Relaxed structures from a DFT study of the reaction SiMe3(NMe2) → SiMe3* + NMe2* (dissociative adsorption) on bare Rh(111)

They can include metastable forms and reference structures, such as a clean host or a free molecule. Learned potentials proposed many of the starting structures, and made any amorphous part.

A slab (C5H15NRh64Si, net moment 0.8 μB), relaxed in r2SCAN+rVV10 with the first 32 atoms held:
86
Lattice="10.7142 0 0 -5.3571 9.2788 0 0 0 25" pbc="T T F"
Rh 0 1.546 6
Rh 2.679 1.546 6
Rh 5.357 1.546 6
Rh 8.036 1.546 6
Rh -1.339 3.866 6
Rh 1.339 3.866 6
Rh 4.018 3.866 6
Rh 6.696 3.866 6
Rh -2.679 6.186 6
Rh 0 6.186 6
Rh 2.679 6.186 6
Rh 5.357 6.186 6
Rh -4.018 8.506 6
Rh -1.339 8.506 6
Rh 1.339 8.506 6
Rh 4.018 8.506 6
Rh 1.339 0.773 8.187
Rh 4.018 0.773 8.187
Rh 6.696 0.773 8.187
Rh 9.375 0.773 8.187
Rh 0 3.093 8.187
Rh 2.679 3.093 8.187
Rh 5.357 3.093 8.187
Rh 8.036 3.093 8.187
Rh -1.339 5.413 8.187
Rh 1.339 5.413 8.187
Rh 4.018 5.413 8.187
Rh 6.696 5.413 8.187
Rh -2.679 7.732 8.187
Rh 0 7.732 8.187
Rh 2.679 7.732 8.187
Rh 5.357 7.732 8.187
Rh 0.001 0.001 10.335
Rh 2.683 0.002 10.339
Rh 8.033 0.001 10.33
Rh 1.345 2.32 10.338
Rh 9.37 2.32 10.338
Rh 0 4.64 10.333
Rh 2.682 4.634 10.336
Rh 5.357 4.637 10.33
Rh 8.032 4.636 10.339
Rh -4.017 6.96 10.336
Rh -1.337 6.964 10.338
Rh 1.337 6.964 10.337
Rh 4.018 6.959 10.336
Rh 5.357 0.016 10.367
Rh 4.03 2.312 10.37
Rh 6.684 2.313 10.357
Rh -0.004 1.547 12.493
Rh 2.67 1.546 12.504
Rh 8.054 1.546 12.482
Rh -1.331 3.872 12.497
Rh 1.335 3.875 12.491
Rh 4.012 3.882 12.484
Rh 6.704 3.881 12.487
Rh -2.678 6.187 12.497
Rh 0.004 6.178 12.494
Rh 2.68 6.186 12.501
Rh 5.356 6.192 12.494
Rh -4.025 8.498 12.493
Rh -1.344 8.497 12.497
Rh 1.349 8.491 12.484
Rh 4.024 8.501 12.493
Rh 5.365 1.548 12.709
H 2.117 1.224 14.638
H -0.901 8.023 14.735
H 7.718 1.419 14.785
H 6.621 3.525 14.751
N 5.616 1.666 14.952
H 1.457 9.187 15.036
H 4.884 3.658 15.11
C 6.867 0.963 15.316
H 2.665 2.79 15.283
C 5.788 3.088 15.329
C 2.614 1.719 15.492
C -1.094 8.379 15.759
Si 4.248 0.951 15.927
H -2.071 7.98 16.048
H 1.932 1.58 16.339
H 7.07 1.048 16.393
H 6.043 3.184 16.392
H -0.336 7.921 16.4
C 4.561 1.368 17.73
H 4.402 2.425 17.95
H 5.554 1.09 18.086
H 3.838 0.803 18.326

A slab (C5H15NRh64Si, net moment 0.8 μB), relaxed in r2SCAN+rVV10 with the first 32 atoms held:
86
Lattice="10.7142 0 0 -5.3571 9.2788 0 0 0 25" pbc="T T F"
Rh 0 1.546 6
Rh 2.679 1.546 6
Rh 5.357 1.546 6
Rh 8.036 1.546 6
Rh -1.339 3.866 6
Rh 1.339 3.866 6
Rh 4.018 3.866 6
Rh 6.696 3.866 6
Rh -2.679 6.186 6
Rh 0 6.186 6
Rh 2.679 6.186 6
Rh 5.357 6.186 6
Rh -4.018 8.506 6
Rh -1.339 8.506 6
Rh 1.339 8.506 6
Rh 4.018 8.506 6
Rh 1.339 0.773 8.187
Rh 4.018 0.773 8.187
Rh 6.696 0.773 8.187
Rh 9.375 0.773 8.187
Rh 0 3.093 8.187
Rh 2.679 3.093 8.187
Rh 5.357 3.093 8.187
Rh 8.036 3.093 8.187
Rh -1.339 5.413 8.187
Rh 1.339 5.413 8.187
Rh 4.018 5.413 8.187
Rh 6.696 5.413 8.187
Rh -2.679 7.732 8.187
Rh 0 7.732 8.187
Rh 2.679 7.732 8.187
Rh 5.357 7.732 8.187
Rh 0.001 0.001 10.336
Rh 2.684 0.003 10.341
Rh 8.034 0.001 10.33
Rh 1.345 2.319 10.338
Rh 9.37 2.319 10.338
Rh 0 4.64 10.333
Rh 2.682 4.634 10.336
Rh 5.357 4.637 10.33
Rh 8.032 4.636 10.339
Rh -4.017 6.959 10.336
Rh -1.337 6.964 10.338
Rh 1.337 6.964 10.336
Rh 4.018 6.959 10.336
Rh 5.357 0.014 10.365
Rh 4.031 2.311 10.371
Rh 6.684 2.312 10.358
Rh -0.002 1.547 12.494
Rh 2.668 1.549 12.505
Rh 8.055 1.546 12.485
Rh -1.331 3.872 12.497
Rh 1.334 3.876 12.492
Rh 4.013 3.883 12.485
Rh 6.703 3.881 12.487
Rh -2.679 6.186 12.496
Rh 0.004 6.178 12.493
Rh 2.68 6.186 12.502
Rh 5.356 6.193 12.494
Rh -4.025 8.5 12.493
Rh -1.344 8.499 12.498
Rh 1.349 8.491 12.481
Rh 4.025 8.5 12.493
Rh 5.367 1.545 12.708
H 2.698 2.328 14.718
H -1.046 7.902 14.682
H 7.723 1.583 14.781
H 6.454 3.589 14.774
N 5.609 1.65 14.955
H 1.59 9.277 15.009
H 1.954 0.774 15.123
H 4.715 3.573 15.139
C 6.915 1.048 15.307
C 5.665 3.076 15.348
C 2.636 1.546 15.494
C -0.965 8.26 15.721
Si 4.297 0.825 15.924
H -0.042 7.841 16.129
H -1.806 7.817 16.264
H 7.114 1.134 16.383
H 2.166 2.018 16.362
H 5.913 3.181 16.412
C 4.619 1.181 17.738
H 4.502 2.235 17.996
H 5.599 0.848 18.086
H 3.871 0.626 18.313

A slab (C5H15NRh64Si, net moment 0.8 μB), relaxed in r2SCAN+rVV10 with the first 32 atoms held:
86
Lattice="10.7142 0 0 -5.3571 9.2788 0 0 0 25" pbc="T T F"
Rh 0 1.546 6
Rh 2.679 1.546 6
Rh 5.357 1.546 6
Rh 8.036 1.546 6
Rh -1.339 3.866 6
Rh 1.339 3.866 6
Rh 4.018 3.866 6
Rh 6.696 3.866 6
Rh -2.679 6.186 6
Rh 0 6.186 6
Rh 2.679 6.186 6
Rh 5.357 6.186 6
Rh -4.018 8.506 6
Rh -1.339 8.506 6
Rh 1.339 8.506 6
Rh 4.018 8.506 6
Rh 1.339 0.773 8.187
Rh 4.018 0.773 8.187
Rh 6.696 0.773 8.187
Rh 9.375 0.773 8.187
Rh 0 3.093 8.187
Rh 2.679 3.093 8.187
Rh 5.357 3.093 8.187
Rh 8.036 3.093 8.187
Rh -1.339 5.413 8.187
Rh 1.339 5.413 8.187
Rh 4.018 5.413 8.187
Rh 6.696 5.413 8.187
Rh -2.679 7.732 8.187
Rh 0 7.732 8.187
Rh 2.679 7.732 8.187
Rh 5.357 7.732 8.187
Rh 0 0 10.338
Rh 2.68 0.004 10.337
Rh 5.355 0.004 10.337
Rh 8.035 0 10.337
Rh -1.34 2.319 10.337
Rh 1.343 2.322 10.336
Rh 6.693 2.322 10.337
Rh 0.003 4.639 10.335
Rh 8.03 4.639 10.339
Rh -1.341 6.958 10.331
Rh 1.342 6.956 10.336
Rh 4.017 6.955 10.334
Rh 6.691 6.954 10.338
Rh 4.019 2.335 10.36
Rh 2.692 4.633 10.358
Rh 5.346 4.631 10.375
Rh -0.006 1.542 12.498
Rh 2.671 1.533 12.488
Rh 5.368 1.531 12.486
Rh 8.043 1.539 12.493
Rh -1.334 3.866 12.493
Rh 1.323 3.866 12.484
Rh 6.704 3.86 12.506
Rh -2.67 6.195 12.491
Rh -0.006 6.191 12.493
Rh 2.672 6.204 12.483
Rh 5.358 6.199 12.499
Rh -4.018 8.506 12.498
Rh -1.338 8.498 12.494
Rh 1.338 8.506 12.502
Rh 4.016 8.513 12.495
Rh 4.012 3.865 12.703
H 7.249 4.192 14.621
H 5.049 6.687 14.732
H 2.778 1.876 14.754
H 1.662 3.964 14.791
N 3.767 3.745 14.951
H 2.548 5.487 15.025
H 4.515 1.758 15.112
C 3.606 2.322 15.33
H 6.724 2.632 15.301
C 2.509 4.436 15.316
C 6.767 3.707 15.491
C 5.115 6.318 15.768
Si 5.13 4.467 15.927
H 6.047 6.716 16.179
H 7.458 3.868 16.326
H 4.284 6.768 16.318
H 3.353 2.225 16.393
H 2.311 4.357 16.393
C 4.819 4.048 17.73
H 4.997 2.994 17.95
H 3.82 4.307 18.084
H 5.53 4.626 18.328

A slab (C5H15NRh64Si, net moment 0.8 μB), relaxed in r2SCAN+rVV10 with the first 32 atoms held:
86
Lattice="10.7142 0 0 -5.3571 9.2788 0 0 0 25" pbc="T T F"
Rh 0 1.546 6
Rh 2.679 1.546 6
Rh 5.357 1.546 6
Rh 8.036 1.546 6
Rh -1.339 3.866 6
Rh 1.339 3.866 6
Rh 4.018 3.866 6
Rh 6.696 3.866 6
Rh -2.679 6.186 6
Rh 0 6.186 6
Rh 2.679 6.186 6
Rh 5.357 6.186 6
Rh -4.018 8.506 6
Rh -1.339 8.506 6
Rh 1.339 8.506 6
Rh 4.018 8.506 6
Rh 1.339 0.773 8.187
Rh 4.018 0.773 8.187
Rh 6.696 0.773 8.187
Rh 9.375 0.773 8.187
Rh 0 3.093 8.187
Rh 2.679 3.093 8.187
Rh 5.357 3.093 8.187
Rh 8.036 3.093 8.187
Rh -1.339 5.413 8.187
Rh 1.339 5.413 8.187
Rh 4.018 5.413 8.187
Rh 6.696 5.413 8.187
Rh -2.679 7.732 8.187
Rh 0 7.732 8.187
Rh 2.679 7.732 8.187
Rh 5.357 7.732 8.187
Rh -0.001 0.001 10.336
Rh 2.68 0.001 10.33
Rh 8.03 0.003 10.34
Rh 1.344 2.319 10.338
Rh 9.369 2.319 10.338
Rh -0.001 4.639 10.333
Rh 2.682 4.636 10.338
Rh 5.357 4.637 10.331
Rh 8.032 4.635 10.337
Rh -4.018 6.959 10.337
Rh -1.337 6.965 10.337
Rh 1.336 6.965 10.338
Rh 4.017 6.96 10.336
Rh 5.357 0.015 10.368
Rh 4.029 2.313 10.356
Rh 6.683 2.312 10.368
Rh 0.002 1.547 12.495
Rh 2.661 1.545 12.485
Rh 8.045 1.548 12.502
Rh -1.334 3.874 12.493
Rh 1.331 3.871 12.497
Rh 4.01 3.882 12.484
Rh 6.705 3.88 12.485
Rh -2.679 6.186 12.502
Rh -0.005 6.177 12.493
Rh 2.679 6.184 12.494
Rh 5.359 6.193 12.493
Rh -4.023 8.5 12.494
Rh -1.348 8.491 12.485
Rh 1.342 8.496 12.503
Rh 4.027 8.5 12.493
Rh 5.35 1.551 12.708
H 8.549 1.432 14.677
H 1.705 8.11 14.687
H 2.991 1.566 14.753
H 4.178 3.6 14.755
N 5.101 1.698 14.944
H 3.802 0.015 15.065
H 5.93 3.656 15.055
C 3.807 1.078 15.312
C 5.008 3.13 15.309
C 8.068 1.749 15.62
H 8.028 2.839 15.619
H 0.194 7.868 15.581
C 1.164 8.368 15.614
Si 6.435 0.919 15.921
H 3.595 1.215 16.38
H 8.756 1.442 16.416
H 4.793 3.251 16.379
H 1.743 7.914 16.427
C 6.012 1.158 17.735
H 5.082 0.669 18.031
H 5.959 2.206 18.036
H 6.815 0.698 18.318

A slab (C5H15NRh64Si, net moment 1.6 μB), relaxed in r2SCAN+rVV10 with the first 32 atoms held:
86
Lattice="10.7142 0 0 -5.3571 9.2788 0 0 0 25" pbc="T T F"
Rh 0 1.546 6
Rh 2.679 1.546 6
Rh 5.357 1.546 6
Rh 8.036 1.546 6
Rh -1.339 3.866 6
Rh 1.339 3.866 6
Rh 4.018 3.866 6
Rh 6.696 3.866 6
Rh -2.679 6.186 6
Rh 0 6.186 6
Rh 2.679 6.186 6
Rh 5.357 6.186 6
Rh -4.018 8.506 6
Rh -1.339 8.506 6
Rh 1.339 8.506 6
Rh 4.018 8.506 6
Rh 1.339 0.773 8.187
Rh 4.018 0.773 8.187
Rh 6.696 0.773 8.187
Rh 9.375 0.773 8.187
Rh 0 3.093 8.187
Rh 2.679 3.093 8.187
Rh 5.357 3.093 8.187
Rh 8.036 3.093 8.187
Rh -1.339 5.413 8.187
Rh 1.339 5.413 8.187
Rh 4.018 5.413 8.187
Rh 6.696 5.413 8.187
Rh -2.679 7.732 8.187
Rh 0 7.732 8.187
Rh 2.679 7.732 8.187
Rh 5.357 7.732 8.187
Rh 2.691 0.005 10.336
Rh 5.364 0.002 10.348
Rh 1.34 2.323 10.332
Rh 6.691 2.318 10.339
Rh 9.368 2.316 10.341
Rh 0.004 4.649 10.34
Rh 2.683 4.648 10.335
Rh 5.35 4.635 10.335
Rh 8.032 4.64 10.335
Rh -1.325 6.965 10.331
Rh 4.006 6.959 10.342
Rh 6.691 6.958 10.335
Rh 2.674 9.272 10.339
Rh 5.349 9.276 10.343
Rh 4.024 2.339 10.38
Rh 1.363 6.952 10.385
Rh -0.005 1.535 12.495
Rh 2.666 1.535 12.491
Rh 5.346 1.566 12.517
Rh 8.041 1.552 12.494
Rh 1.29 3.839 12.472
Rh -1.356 3.87 12.497
Rh 6.708 3.867 12.489
Rh -2.668 6.19 12.49
Rh -0.009 6.193 12.497
Rh 5.401 6.213 12.465
Rh -4.01 8.514 12.496
Rh -1.349 8.505 12.496
Rh 4.015 8.517 12.499
Rh 3.986 3.885 12.602
Rh 2.685 6.151 12.649
Rh 1.335 8.524 12.585
N 3.386 4.984 14.258
H 1.517 3.979 14.581
H 5.198 6.092 14.563
Si 1.104 8.925 14.897
H 4.596 1.353 15.137
C 2.4 4.346 15.135
C 4.458 5.487 15.12
H 6.188 2.139 15.222
H 0.382 6.548 15.319
H -0.977 7.66 15.433
H 3.454 8.159 15.352
H 8.677 0.631 15.456
C 5.625 1.242 15.496
H 2.848 3.488 15.649
H 4.994 4.652 15.586
C 0.083 7.538 15.677
C 2.812 8.971 15.701
H 2.038 5.066 15.878
H 4.044 6.132 15.904
H 5.584 1.195 16.593
H 0.186 7.558 16.769
H 2.726 8.904 16.792

A slab (C5H15NRh64Si, net moment 0.8 μB), relaxed in r2SCAN+rVV10 with the first 32 atoms held:
86
Lattice="10.7142 0 0 -5.3571 9.2788 0 0 0 25" pbc="T T F"
Rh 0 1.546 6
Rh 2.679 1.546 6
Rh 5.357 1.546 6
Rh 8.036 1.546 6
Rh -1.339 3.866 6
Rh 1.339 3.866 6
Rh 4.018 3.866 6
Rh 6.696 3.866 6
Rh -2.679 6.186 6
Rh 0 6.186 6
Rh 2.679 6.186 6
Rh 5.357 6.186 6
Rh -4.018 8.506 6
Rh -1.339 8.506 6
Rh 1.339 8.506 6
Rh 4.018 8.506 6
Rh 1.339 0.773 8.187
Rh 4.018 0.773 8.187
Rh 6.696 0.773 8.187
Rh 9.375 0.773 8.187
Rh 0 3.093 8.187
Rh 2.679 3.093 8.187
Rh 5.357 3.093 8.187
Rh 8.036 3.093 8.187
Rh -1.339 5.413 8.187
Rh 1.339 5.413 8.187
Rh 4.018 5.413 8.187
Rh 6.696 5.413 8.187
Rh -2.679 7.732 8.187
Rh 0 7.732 8.187
Rh 2.679 7.732 8.187
Rh 5.357 7.732 8.187
Rh 0.001 0.001 10.335
Rh 2.683 0.002 10.339
Rh 8.034 0.001 10.33
Rh 1.345 2.32 10.338
Rh 9.37 2.32 10.338
Rh 0.001 4.64 10.332
Rh 2.682 4.635 10.336
Rh 5.357 4.637 10.33
Rh 8.032 4.636 10.339
Rh -4.017 6.96 10.336
Rh -1.337 6.963 10.337
Rh 1.338 6.964 10.337
Rh 4.018 6.96 10.336
Rh 5.358 0.016 10.367
Rh 4.03 2.312 10.371
Rh 6.684 2.313 10.357
Rh -0.004 1.548 12.493
Rh 2.67 1.547 12.504
Rh 8.055 1.546 12.483
Rh -1.331 3.872 12.497
Rh 1.335 3.876 12.492
Rh 4.012 3.882 12.484
Rh 6.704 3.881 12.488
Rh -2.678 6.186 12.497
Rh 0.004 6.178 12.494
Rh 2.68 6.186 12.502
Rh 5.356 6.192 12.494
Rh -4.025 8.498 12.493
Rh -1.344 8.497 12.496
Rh 1.349 8.491 12.484
Rh 4.025 8.501 12.493
Rh 5.365 1.547 12.708
H 2.116 1.155 14.646
H -0.904 7.992 14.735
H 7.717 1.44 14.783
H 6.595 3.531 14.757
N 5.612 1.659 14.952
H 1.476 9.196 15.034
H 4.856 3.642 15.111
C 6.873 0.972 15.315
H 2.649 2.737 15.265
C 5.766 3.083 15.331
C 2.61 1.669 15.491
C -1.064 8.352 15.764
Si 4.254 0.925 15.927
H -2.024 7.943 16.089
H 1.932 1.537 16.342
H 7.075 1.059 16.392
H 6.016 3.181 16.395
H -0.278 7.907 16.38
C 4.562 1.346 17.73
H 4.384 2.4 17.951
H 5.56 1.084 18.085
H 3.849 0.768 18.326

A slab (C5H15NRh64Si, net moment 0.8 μB), relaxed in r2SCAN+rVV10 with the first 32 atoms held:
86
Lattice="10.7142 0 0 -5.3571 9.2788 0 0 0 25" pbc="T T F"
Rh 0 1.546 6
Rh 2.679 1.546 6
Rh 5.357 1.546 6
Rh 8.036 1.546 6
Rh -1.339 3.866 6
Rh 1.339 3.866 6
Rh 4.018 3.866 6
Rh 6.696 3.866 6
Rh -2.679 6.186 6
Rh 0 6.186 6
Rh 2.679 6.186 6
Rh 5.357 6.186 6
Rh -4.018 8.506 6
Rh -1.339 8.506 6
Rh 1.339 8.506 6
Rh 4.018 8.506 6
Rh 1.339 0.773 8.187
Rh 4.018 0.773 8.187
Rh 6.696 0.773 8.187
Rh 9.375 0.773 8.187
Rh 0 3.093 8.187
Rh 2.679 3.093 8.187
Rh 5.357 3.093 8.187
Rh 8.036 3.093 8.187
Rh -1.339 5.413 8.187
Rh 1.339 5.413 8.187
Rh 4.018 5.413 8.187
Rh 6.696 5.413 8.187
Rh -2.679 7.732 8.187
Rh 0 7.732 8.187
Rh 2.679 7.732 8.187
Rh 5.357 7.732 8.187
Rh -0.001 0 10.337
Rh 2.682 0.002 10.336
Rh 8.031 0.001 10.334
Rh 1.343 2.319 10.337
Rh 9.367 2.318 10.339
Rh -0.002 4.638 10.33
Rh 2.681 4.635 10.337
Rh 5.358 4.635 10.337
Rh 8.032 4.634 10.339
Rh -4.019 6.959 10.336
Rh -1.338 6.962 10.334
Rh 1.338 6.963 10.336
Rh 4.017 6.959 10.337
Rh 5.358 0.015 10.359
Rh 4.031 2.313 10.36
Rh 6.684 2.314 10.375
Rh 0.001 1.546 12.497
Rh 2.663 1.546 12.487
Rh 8.047 1.541 12.5
Rh -1.327 3.869 12.491
Rh 1.334 3.871 12.494
Rh 4.009 3.884 12.484
Rh 6.695 3.875 12.508
Rh -2.676 6.19 12.493
Rh 0.001 6.178 12.493
Rh 2.678 6.184 12.501
Rh 5.354 6.196 12.493
Rh -4.024 8.502 12.497
Rh -1.348 8.491 12.484
Rh 1.351 8.49 12.483
Rh 4.024 8.5 12.495
Rh 5.351 1.541 12.703
H 7.257 4.182 14.625
H 8.339 1.072 14.721
H 3.013 1.471 14.755
H -1.104 8.74 14.792
N 5.126 1.39 14.95
H 0.66 8.738 15.02
H 3.784 3.035 15.101
C 3.815 1.967 15.327
H 5.646 4.508 15.309
C -0.268 9.233 15.314
C 6.597 4.004 15.494
C 8.032 1.27 15.761
Si 6.436 2.206 15.925
H 8.833 1.865 16.212
H 7.999 0.305 16.272
H 7.085 4.516 16.331
H 3.605 1.805 16.392
H -0.432 9.103 16.392
C 5.923 2.137 17.73
H 5.091 2.807 17.955
H 5.663 1.138 18.082
H 6.776 2.474 18.326

A slab (C5H15NRh64Si, net moment 0.8 μB), relaxed in r2SCAN+rVV10 with the first 32 atoms held:
86
Lattice="10.7142 0 0 -5.3571 9.2788 0 0 0 25" pbc="T T F"
Rh 0 1.546 6
Rh 2.679 1.546 6
Rh 5.357 1.546 6
Rh 8.036 1.546 6
Rh -1.339 3.866 6
Rh 1.339 3.866 6
Rh 4.018 3.866 6
Rh 6.696 3.866 6
Rh -2.679 6.186 6
Rh 0 6.186 6
Rh 2.679 6.186 6
Rh 5.357 6.186 6
Rh -4.018 8.506 6
Rh -1.339 8.506 6
Rh 1.339 8.506 6
Rh 4.018 8.506 6
Rh 1.339 0.773 8.187
Rh 4.018 0.773 8.187
Rh 6.696 0.773 8.187
Rh 9.375 0.773 8.187
Rh 0 3.093 8.187
Rh 2.679 3.093 8.187
Rh 5.357 3.093 8.187
Rh 8.036 3.093 8.187
Rh -1.339 5.413 8.187
Rh 1.339 5.413 8.187
Rh 4.018 5.413 8.187
Rh 6.696 5.413 8.187
Rh -2.679 7.732 8.187
Rh 0 7.732 8.187
Rh 2.679 7.732 8.187
Rh 5.357 7.732 8.187
Rh 0 0.001 10.337
Rh 2.682 0.003 10.334
Rh 8.031 0.002 10.336
Rh 1.343 2.319 10.337
Rh 9.37 2.32 10.337
Rh 0 4.641 10.331
Rh 2.68 4.637 10.334
Rh 5.357 4.636 10.336
Rh 8.033 4.636 10.337
Rh -4.018 6.959 10.338
Rh -1.337 6.966 10.338
Rh 1.337 6.964 10.339
Rh 4.018 6.96 10.337
Rh 5.359 0.013 10.375
Rh 4.03 2.311 10.359
Rh 6.684 2.311 10.361
Rh -0.001 1.548 12.502
Rh 2.66 1.544 12.483
Rh 8.055 1.545 12.486
Rh -1.333 3.869 12.494
Rh 1.332 3.869 12.493
Rh 4.01 3.881 12.483
Rh 6.704 3.88 12.487
Rh -2.678 6.186 12.498
Rh -0.003 6.174 12.491
Rh 2.681 6.182 12.492
Rh 5.358 6.193 12.497
Rh -4.025 8.503 12.495
Rh -1.35 8.499 12.498
Rh 1.348 8.502 12.505
Rh 4.028 8.503 12.493
Rh 5.355 1.554 12.704
H 1.336 7.874 14.621
H -1.922 8.513 14.733
H 4.086 3.538 14.795
H 6.448 3.622 14.757
N 5.332 1.826 14.952
H 3.212 2.005 15.014
H 7.425 2.179 15.115
C 4.1 2.566 15.313
C 6.48 2.681 15.332
H 2.421 9.11 15.306
C 1.514 8.532 15.493
C -1.574 8.646 15.77
Si 5.391 0.285 15.93
H -1.449 7.642 16.186
H 1.722 7.85 16.326
H -2.382 9.14 16.316
H 4.063 2.769 16.392
H 6.435 2.949 16.395
C 5.595 0.765 17.733
H 6.593 1.149 17.954
H 4.862 1.493 18.087
H 0.102 9.137 18.33

A slab (C5H15NRh64Si, net moment 0.8 μB), relaxed in r2SCAN+rVV10 with the first 32 atoms held:
86
Lattice="10.7142 0 0 -5.3571 9.2788 0 0 0 25" pbc="T T F"
Rh 0 1.546 6
Rh 2.679 1.546 6
Rh 5.357 1.546 6
Rh 8.036 1.546 6
Rh -1.339 3.866 6
Rh 1.339 3.866 6
Rh 4.018 3.866 6
Rh 6.696 3.866 6
Rh -2.679 6.186 6
Rh 0 6.186 6
Rh 2.679 6.186 6
Rh 5.357 6.186 6
Rh -4.018 8.506 6
Rh -1.339 8.506 6
Rh 1.339 8.506 6
Rh 4.018 8.506 6
Rh 1.339 0.773 8.187
Rh 4.018 0.773 8.187
Rh 6.696 0.773 8.187
Rh 9.375 0.773 8.187
Rh 0 3.093 8.187
Rh 2.679 3.093 8.187
Rh 5.357 3.093 8.187
Rh 8.036 3.093 8.187
Rh -1.339 5.413 8.187
Rh 1.339 5.413 8.187
Rh 4.018 5.413 8.187
Rh 6.696 5.413 8.187
Rh -2.679 7.732 8.187
Rh 0 7.732 8.187
Rh 2.679 7.732 8.187
Rh 5.357 7.732 8.187
Rh 0.001 0.001 10.336
Rh 2.684 0.003 10.34
Rh 8.034 0.001 10.33
Rh 1.345 2.319 10.338
Rh 9.37 2.319 10.339
Rh 0.001 4.64 10.333
Rh 2.682 4.635 10.336
Rh 5.357 4.638 10.33
Rh 8.032 4.636 10.338
Rh -4.016 6.96 10.336
Rh -1.337 6.965 10.338
Rh 1.337 6.965 10.337
Rh 4.018 6.959 10.336
Rh 5.357 0.016 10.369
Rh 4.031 2.312 10.368
Rh 6.685 2.313 10.355
Rh -0.002 1.547 12.495
Rh 2.67 1.548 12.502
Rh 8.053 1.544 12.485
Rh -1.331 3.871 12.497
Rh 1.334 3.874 12.493
Rh 4.009 3.881 12.485
Rh 6.704 3.882 12.484
Rh -2.679 6.184 12.495
Rh 0.004 6.177 12.493
Rh 2.679 6.186 12.502
Rh 5.355 6.193 12.493
Rh -4.027 8.5 12.493
Rh -1.342 8.496 12.503
Rh 1.348 8.491 12.485
Rh 4.023 8.5 12.493
Rh 5.364 1.551 12.709
H 2.155 1.419 14.695
H 7.726 1.563 14.746
H -1.715 8.118 14.689
H 6.542 3.601 14.752
N 5.617 1.7 14.944
H 6.912 0.015 15.068
H 4.791 3.66 15.056
C 6.91 1.079 15.31
C 5.713 3.133 15.308
C 2.649 1.755 15.624
H 2.695 2.845 15.597
H -0.193 7.873 15.563
C -1.163 8.372 15.611
Si 4.283 0.922 15.921
H 7.127 1.22 16.377
H 1.971 1.471 16.436
H 5.931 3.253 16.377
H -1.731 7.914 16.429
C 4.709 1.159 17.734
H 5.637 0.666 18.029
H 4.765 2.206 18.037
H 3.905 0.702 18.318
